Relaxed structures from a DFT study of the reaction Hf* + 2 Zn(CH3)2(g) → [2 Zn in Hf's place]* + Hf(CH3)4(g) at a top Hf atom (originally bonded to 6 O) on bare monoclinic HfO2(-111)

They can include metastable forms and reference structures, such as a clean host or a free molecule. Learned potentials proposed many of the starting structures, and made any amorphous part.

A slab (Hf35O72Zn2), relaxed in r2SCAN+rVV10 with the first 36 atoms held:
109
Lattice="11.8704 0 0 -4.9449 11.0328 0 0 0 27.5" pbc="T T F"
O 7.925 3.174 6
O 2.319 6.852 6
O -3.286 10.529 6
O 10.59 0.415 6.448
O 4.985 4.093 6.448
O -0.62 7.771 6.448
O 4.385 0.5 6.553
O -1.22 4.177 6.553
O 5.045 7.855 6.553
O 8.164 0.628 6.949
Hf 9.442 2.306 6.904
O 2.559 4.306 6.949
Hf 3.837 5.984 6.904
O -3.046 7.983 6.949
Hf -1.768 9.662 6.904
O 1.771 1.988 7.136
O 8.036 5.665 7.136
O 2.431 9.343 7.136
Hf 3.791 2.556 7.16
Hf -1.815 6.234 7.16
Hf 4.451 9.911 7.16
Hf 6.25 0.095 7.445
Hf 0.579 0.316 7.425
Hf 0.645 3.773 7.445
Hf 6.844 3.994 7.425
Hf 6.91 7.45 7.445
Hf 1.239 7.671 7.425
O 5.826 2.099 7.943
O 0.221 5.776 7.943
O 6.486 9.454 7.943
O -0.571 2.208 8.154
O 5.695 5.886 8.154
O 0.089 9.564 8.154
O 8.513 3.061 8.492
O 2.908 6.738 8.492
O -2.697 10.416 8.492
O 3.744 2.89 9.127
O -1.883 6.53 9.134
O 4.386 10.227 9.127
O 6.634 0.181 9.499
O 1.01 3.862 9.499
O 7.293 7.529 9.5
O 0.219 0.259 9.731
O 6.493 3.933 9.733
O 0.878 7.612 9.73
Hf 5.486 2.02 10.037
Hf -0.123 5.706 10.033
Hf 6.145 9.37 10.024
O 4.22 0.427 10.224
O 4.879 7.774 10.22
Hf -0.274 2.223 10.319
Hf 5.978 5.905 10.281
Hf 0.368 9.589 10.273
O -1.372 4.098 10.359
O 9.628 1.659 10.549
Hf 8.52 3.514 10.511
Hf 2.932 7.207 10.499
Hf -2.681 10.894 10.486
O 4.031 5.344 10.551
O -1.581 9.027 10.56
Hf 8.369 0.073 10.736
Hf 2.764 3.752 10.731
Hf -2.848 7.435 10.743
O 1.805 1.84 10.982
O 2.405 9.185 11.048
O 8.032 5.499 11.063
O 7.218 1.917 11.304
O 1.607 5.584 11.274
O -4.001 9.299 11.272
O 4.533 2.912 11.638
O -1.094 6.591 11.641
O 5.17 10.226 11.621
O 5.967 6.306 12.3
O 0.354 10.011 12.294
O -0.239 2.492 12.354
O 3.192 7.215 12.606
O -2.468 10.956 12.64
O 8.809 3.521 12.662
O 2.421 3.65 12.825
O -3.212 7.405 12.799
O 3.097 11.009 12.818
Zn -1.223 3.969 13.148
Hf 1.972 5.662 13.33
Hf 2.037 9.112 13.349
Hf -3.64 9.366 13.337
Hf 1.463 1.766 13.359
Hf 7.619 1.969 13.384
Hf 7.668 5.464 13.389
Hf 4.491 3.214 13.609
Hf -1.166 6.96 13.622
Hf 5.081 10.419 13.6
O 5.717 1.443 13.747
O 6.512 3.753 13.727
O 0.889 7.472 13.707
O 6.318 8.748 13.742
O 0.152 0.087 13.83
O 0.073 5.198 13.771
Hf 5.028 7.065 13.878
Hf -0.537 10.818 13.879
O 3.855 5.245 14.231
O -1.772 8.997 14.235
O 3.349 1.667 14.318
O -2.393 5.539 14.308
O 3.889 8.943 14.343
O 9.328 1.255 14.535
O 6.562 6.269 14.803
O 0.988 9.983 14.779
Zn 10.922 1.953 15.017
O 0.72 2.505 15.035

A slab (Hf35O72Zn2), relaxed in r2SCAN+rVV10 with the first 36 atoms held:
109
Lattice="11.8704 0 0 -4.9449 11.0328 0 0 0 27.5" pbc="T T F"
O 7.925 3.174 6
O 2.319 6.852 6
O -3.286 10.529 6
O 10.59 0.415 6.448
O 4.985 4.093 6.448
O -0.62 7.771 6.448
O 4.385 0.5 6.553
O -1.22 4.177 6.553
O 5.045 7.855 6.553
O 8.164 0.628 6.949
Hf 9.442 2.306 6.904
O 2.559 4.306 6.949
Hf 3.837 5.984 6.904
O -3.046 7.983 6.949
Hf -1.768 9.662 6.904
O 1.771 1.988 7.136
O 8.036 5.665 7.136
O 2.431 9.343 7.136
Hf 3.791 2.556 7.16
Hf -1.815 6.234 7.16
Hf 4.451 9.911 7.16
Hf 6.25 0.095 7.445
Hf 0.579 0.316 7.425
Hf 0.645 3.773 7.445
Hf 6.844 3.994 7.425
Hf 6.91 7.45 7.445
Hf 1.239 7.671 7.425
O 5.826 2.099 7.943
O 0.221 5.776 7.943
O 6.486 9.454 7.943
O -0.571 2.208 8.154
O 5.695 5.886 8.154
O 0.089 9.564 8.154
O 8.513 3.061 8.492
O 2.908 6.738 8.492
O -2.697 10.416 8.492
O 3.751 2.937 9.129
O -1.863 6.6 9.13
O 4.413 10.266 9.124
O 6.638 0.198 9.487
O 1.039 3.86 9.491
O 7.305 7.534 9.505
O 0.243 0.269 9.74
O 6.501 3.951 9.741
O 0.877 7.619 9.719
Hf 5.475 2.032 10.032
Hf -0.127 5.703 10.044
Hf 6.146 9.377 10.034
O 4.2 0.44 10.115
O -1.4 4.104 10.151
O 4.877 7.785 10.186
Hf -0.266 2.245 10.254
Hf 5.986 5.921 10.287
Hf 0.375 9.599 10.269
Hf 8.549 3.542 10.51
Hf 2.923 7.224 10.491
Hf -2.66 10.913 10.494
O 9.652 1.686 10.624
O 4.055 5.36 10.61
Hf 8.37 0.096 10.713
Hf 2.762 3.775 10.744
O -1.55 9.033 10.657
Hf -2.831 7.425 10.752
O 1.831 1.855 11.039
O 2.428 9.208 10.988
O 8.058 5.51 11.07
O 7.202 1.929 11.283
O 1.621 5.598 11.264
O -3.994 9.29 11.286
O 5.167 10.221 11.642
O 4.498 2.874 11.669
O -1.145 6.476 11.655
O -0.141 2.738 12.187
O 0.44 10.325 12.21
O 6.088 6.421 12.296
O 3.315 7.273 12.612
O -2.41 10.987 12.63
O 8.796 3.551 12.687
O 3.057 11.024 12.764
O 2.417 3.782 12.865
O -3.153 7.409 12.857
O 0.842 7.639 12.94
Hf 1.38 1.863 13.329
Hf 7.531 1.99 13.34
Hf 2.082 5.796 13.32
Hf 2.079 9.202 13.252
Hf -3.619 9.415 13.317
Hf 7.797 5.469 13.365
Zn 10.4 2.669 13.506
Hf 4.461 3.295 13.626
O 6.478 3.836 13.596
Hf -1.047 7.139 13.58
Hf 5.082 10.523 13.623
O 0.183 0.189 13.662
Hf -0.535 10.903 13.823
Hf 5.156 7.137 13.886
O 6.384 8.851 13.892
O 5.677 1.535 13.97
O 3.928 5.337 14.232
O -1.721 9.047 14.192
O 9.284 1.353 14.329
O 3.234 1.764 14.315
O 3.91 9.015 14.319
O -2.125 5.538 14.381
O 0.505 5.92 14.569
O 0.211 2.813 14.738
O 0.928 9.884 14.694
O 6.693 6.271 14.782
Zn -0.608 4.459 14.968
